Relaxed structures from a DFT study of SiH2I2 adsorbed on β-Si3N4(0001) with 6.0 F and 6.0 NH per nm²

They can include metastable forms and reference structures, such as a clean host or a free molecule. Learned potentials proposed many of the starting structures, and made any amorphous part.

A slab (F9H29I2N60Si46), relaxed in r2SCAN+rVV10 with the first 60 atoms held:
146
Lattice="13.1581 0 0 -6.5791 11.3953 0 0 0 29" pbc="T T F"
H 10.907 0.976 5
H 6.859 1.361 5
H 1.971 1.461 5
H 4.328 4.775 5
H 0.28 5.159 5
H 8.55 5.26 5
H -2.251 8.573 5
H 6.859 8.957 5
H 1.971 9.058 5
H 4.546 1.866 5.36
H -0.657 2.727 5.36
H 9.268 3.005 5.359
H -2.033 5.664 5.36
H 5.922 6.525 5.36
H 2.689 6.803 5.359
H 4.546 9.463 5.36
H -0.657 10.323 5.36
H -3.89 10.602 5.359
N 8.772 0 6.197
Si 10.487 0.212 6.197
Si 7.731 1.379 6.197
Si 1.52 2.207 6.197
N -0.203 2.392 6.197
N 4.609 2.426 6.197
N 8.752 2.779 6.197
N 2.193 3.798 6.197
Si 3.908 4.011 6.197
Si 1.152 5.177 6.197
Si 8.099 6.006 6.197
N -1.97 6.225 6.197
N 6.376 6.191 6.197
N 2.173 6.577 6.197
N -4.386 7.597 6.197
Si -2.672 7.809 6.197
Si 7.731 8.975 6.197
Si 1.52 9.804 6.197
N -0.203 9.989 6.197
N 4.609 10.023 6.197
N -4.406 10.375 6.197
N 4.386 0 7.649
N 10.985 1.02 7.649
N 1.97 1.372 7.649
N 6.782 1.406 7.649
Si 5.059 1.591 7.649
Si -1.152 2.42 7.649
Si 9.251 3.586 7.649
N -2.193 3.799 7.649
N 4.406 4.818 7.649
N 0.203 5.205 7.649
N 8.549 5.171 7.649
Si -1.52 5.389 7.649
Si 5.427 6.218 7.649
Si 2.672 7.384 7.649
N 4.386 7.597 7.649
N -2.173 8.617 7.649
N 1.97 8.969 7.649
N 6.782 9.003 7.649
Si 5.059 9.188 7.649
Si -1.152 10.017 7.649
Si -3.908 11.183 7.649
N 8.771 0 9.104
Si 10.488 0.202 9.092
Si 7.738 1.386 9.093
Si 1.51 2.211 9.092
N -0.218 2.387 9.103
N 4.622 2.415 9.105
N 8.754 2.794 9.104
N 2.194 3.798 9.104
Si 3.91 3.999 9.094
Si 1.16 5.184 9.092
Si 8.088 6.01 9.093
N -1.958 6.214 9.103
N 6.36 6.186 9.105
N 2.177 6.592 9.105
N -4.386 7.598 9.103
Si -2.67 7.799 9.091
Si 7.739 8.983 9.093
Si 1.509 9.808 9.093
N -0.219 9.984 9.104
N 4.621 10.012 9.105
N -4.404 10.392 9.103
N 10.95 1.027 10.536
N 1.99 1.397 10.537
N 6.792 1.375 10.539
N 4.373 4.823 10.539
N 0.214 5.17 10.535
N 8.573 5.198 10.537
N -2.207 8.623 10.534
N 1.994 8.996 10.537
N 6.794 8.974 10.538
Si 5.075 1.588 10.573
Si -1.165 2.406 10.567
Si 9.244 3.604 10.568
Si -1.502 5.386 10.568
Si 5.417 6.203 10.573
Si 2.664 7.401 10.572
Si 5.077 9.186 10.572
Si -1.162 10.003 10.572
Si -3.914 11.199 10.569
N 4.385 -0.001 10.671
N -2.194 3.798 10.667
N 4.386 7.597 10.674
N -0.146 2.358 11.943
N 4.604 2.492 11.95
N 8.693 2.745 11.943
N 6.439 6.152 11.947
N -1.969 6.293 11.942
N 2.107 6.543 11.946
N -0.143 9.954 11.947
N 4.611 10.097 11.946
N -4.462 10.34 11.947
Si 10.464 0.23 11.981
Si 7.73 1.355 11.981
Si 1.54 2.22 11.979
Si 3.885 4.024 11.984
Si 1.147 5.15 11.981
Si 8.126 6.017 11.983
Si -2.692 7.821 11.976
Si 7.731 8.949 11.982
Si 1.543 9.816 11.982
N 8.772 0.001 12.134
N 2.191 3.798 12.133
N -4.385 7.597 12.13
H 4.58 1.948 12.806
H -0.612 2.602 12.808
H 9.129 3.034 12.81
H -1.934 5.775 12.812
H 5.973 6.39 12.814
H 2.546 6.828 12.813
H 4.626 9.569 12.81
H -0.615 10.189 12.814
H -3.963 10.591 12.794
F -2.222 8.659 13.245
F 10.925 1.07 13.256
F 6.785 1.348 13.265
F 2.021 1.404 13.26
F 4.343 4.87 13.256
F 0.187 5.127 13.254
F 8.624 5.199 13.258
F 6.769 8.925 13.255
F 2.045 8.998 13.255
H -5.151 10.766 14.977
I 4.558 0.03 15.363
Si -4.167 10.444 16.027
I -4.06 8.025 16.264
H -4.532 11.03 17.33
